Relaxed structures: R-3m Bi(0001) on P-3m1 AgScSe2(10-10)

3 cells of Bi(0001) on 2 of AgScSe2(10-10), with [1-100] along [1-21-3]; the film is strained by −0.8% and −2.9% in the plane and +2.8% along its normal. The learned potential PET-MAD placed the film on the substrate, for up to three pairs of terminations. DFT then relaxed up to 6 Å on each side of the interface, with the rest of the substrate held and the rest of the film rigid, and the same atoms of each slab alone.

The interface (Ag14Bi18Sc14Se28), relaxed in r2SCAN+rVV10:
74
Lattice="3.8851 6.591 0 -3.8851 6.591 0 0 0 48" pbc="T T F"
Se -1.942 8.192 6.619
Se 1.943 8.192 6.619
Sc -0.001 2.927 7.802
Sc -0.001 9.518 7.802
Ag -0.004 6.527 7.859
Ag -0.004 13.118 7.859
Se -1.944 4.685 8.714
Se 1.941 4.685 8.714
Se 0 1.694 10.098
Se 0 8.285 10.098
Ag -1.945 6.482 11.038
Ag 1.94 6.482 11.038
Sc -1.943 9.883 11.099
Sc 1.942 9.883 11.099
Se 0 4.833 12.211
Se 0 11.424 12.211
Se -1.942 8.349 13.332
Se 1.942 8.349 13.332
Ag 0 0 14.454
Sc 0 3.295 14.454
Ag 0 6.591 14.454
Sc 0 9.886 14.454
Se -1.942 4.833 15.575
Se 1.942 4.833 15.575
Se 0 1.758 16.697
Se 0 8.349 16.697
Sc -1.942 3.295 17.819
Sc 1.943 3.295 17.819
Ag -1.942 6.591 17.819
Ag 1.942 6.591 17.819
Se 0 4.833 18.94
Se 0 11.424 18.94
Se -1.942 8.349 20.062
Se 1.942 8.349 20.062
Ag 0 0 21.183
Sc 0 3.295 21.183
Ag 0 6.591 21.183
Sc 0 9.886 21.183
Se -1.942 4.833 22.305
Se 1.942 4.833 22.305
Se 0 1.758 23.426
Se 0 8.349 23.426
Sc -1.927 3.311 24.512
Sc 1.924 3.316 24.504
Ag -1.915 6.689 24.621
Ag 1.913 6.691 24.655
Se 0.004 11.492 25.517
Se -0.006 4.899 25.569
Se -1.946 8.453 26.89
Se 1.94 8.457 26.889
Sc -0.005 10.18 27.742
Ag 0.028 0.117 27.846
Sc -0.006 3.581 27.831
Ag -0.032 6.843 28.131
Se 1.947 5.009 28.843
Se -1.957 4.959 28.953
Bi -0.118 2.704 31.227
Bi -0.113 7.196 31.246
Bi -0.11 11.511 31.523
Bi 1.067 4.934 32.933
Bi -2.625 7.22 32.976
Bi 1.277 9.247 33
Bi -1.36 4.93 35.524
Bi 2.53 7.122 35.524
Bi -1.358 9.329 35.519
Bi -0.047 2.732 37.169
Bi -0.047 7.126 37.169
Bi -0.047 11.52 37.169
Bi 1.293 4.943 39.761
Bi -2.592 7.14 39.761
Bi 1.293 9.337 39.761
Bi -1.278 4.941 41.404
Bi 2.607 7.138 41.404
Bi -1.278 9.335 41.404

The strained slab of R-3m Bi(0001) alone (Bi18), relaxed in r2SCAN+rVV10:
18
Lattice="3.8851 6.591 0 -3.8851 6.591 0 0 0 24" pbc="T T F"
Bi -0.133 2.729 6.955
Bi -0.133 7.123 6.955
Bi -0.133 11.517 6.955
Bi 1.178 4.925 8.596
Bi -2.707 7.121 8.596
Bi 1.178 9.319 8.596
Bi -1.377 4.925 11.179
Bi 2.507 7.122 11.179
Bi -1.377 9.319 11.179
Bi -0.066 2.725 12.81
Bi -0.066 7.119 12.81
Bi -0.066 11.513 12.81
Bi 1.274 4.936 15.402
Bi -2.611 7.133 15.402
Bi 1.274 9.33 15.402
Bi -1.297 4.934 17.045
Bi 2.588 7.131 17.045
Bi -1.297 9.328 17.045
